Relaxed structures: In0.875Ga0.125As/InAs0.0625P0.9375 on GaSb(001)

Each layer is strained to the substrate's lattice, and an alloy is one quasirandom cell.

A superlattice of the two layers (As26Ga3In45P22), relaxed in r2SCAN:
96
Lattice="8.6394 0 0 0 8.6394 0 0 0 34.803" pbc="T T T"
In 0.003 0.004 0.704
In 4.315 0.003 0.708
Ga 4.323 4.315 0.735
In 8.629 4.315 0.727
As 2.255 4.306 2.135
As 6.377 4.315 2.138
As 2.158 0.014 2.213
As 6.479 0.006 2.197
In 2.178 2.178 3.718
In 6.46 2.174 3.686
In 2.177 6.462 3.666
In 6.459 6.466 3.666
As 4.339 2.157 5.24
As 8.618 2.165 5.209
As 4.319 6.482 5.19
As 8.636 6.471 5.158
In 4.343 4.342 6.713
In 8.613 4.341 6.702
In 4.34 8.616 6.724
In 8.611 8.614 6.715
As 2.165 -0.001 8.198
As 2.156 4.32 8.166
As 6.48 4.418 8.261
As 6.465 8.533 8.292
In 2.18 2.177 9.683
In 6.462 2.173 9.686
In 2.174 6.462 9.681
Ga 6.459 6.455 9.689
As 0.002 2.155 11.147
As 4.413 6.386 11.138
As 8.539 6.479 11.057
As 4.321 2.254 11.227
Ga 4.34 4.34 12.587
In 8.625 4.342 12.596
In 4.343 8.617 12.605
In 8.617 8.612 12.608
As 2.265 4.346 13.986
As 6.378 4.325 14.012
As 2.162 8.62 14.084
As 6.478 8.637 14.133
In 2.185 2.188 15.539
In 6.458 2.199 15.572
In 6.458 6.443 15.582
In 2.185 6.456 15.582
As 0.007 2.195 17.044
As 4.316 2.177 17.095
As 8.638 6.447 17.065
As 4.325 6.465 17.116
In 8.599 0.005 18.533
In 4.364 0.006 18.585
In 0.003 4.317 18.615
In 4.321 4.316 18.635
As 2.149 0.003 20.016
P 6.494 0.005 20.02
P 2.157 4.319 20.037
P 6.487 4.318 20.034
In 6.486 2.161 21.446
In 6.486 6.481 21.44
In 2.157 2.198 21.48
In 2.157 6.444 21.476
P 4.329 2.165 22.864
P 8.634 2.166 22.872
P 4.33 6.476 22.861
P 8.633 6.475 22.869
In 0.002 0.001 24.268
In 4.321 0.001 24.266
In 4.327 4.321 24.277
In 8.635 4.321 24.28
P 2.162 0.001 25.675
P 6.481 0.001 25.674
P 2.161 4.32 25.682
P 6.482 4.321 25.681
In 2.158 2.156 27.089
In 6.484 2.162 27.078
In 2.158 6.485 27.089
In 6.483 6.479 27.078
P 4.327 2.162 28.482
P 8.634 2.155 28.498
P 4.327 6.478 28.482
P 8.634 6.485 28.497
In 4.363 0 29.88
In 8.597 -0.001 29.918
In 4.324 4.321 29.891
In 8.636 4.321 29.9
P 2.163 4.32 31.294
P 6.476 4.321 31.301
As 2.182 0 31.357
P 6.458 8.638 31.361
In 6.454 2.189 32.743
In 6.454 6.451 32.746
In 2.184 2.23 32.775
In 2.184 6.41 32.775
P 8.631 2.171 34.117
P 8.633 6.468 34.125
P 4.326 2.28 34.216
P 4.324 6.358 34.223
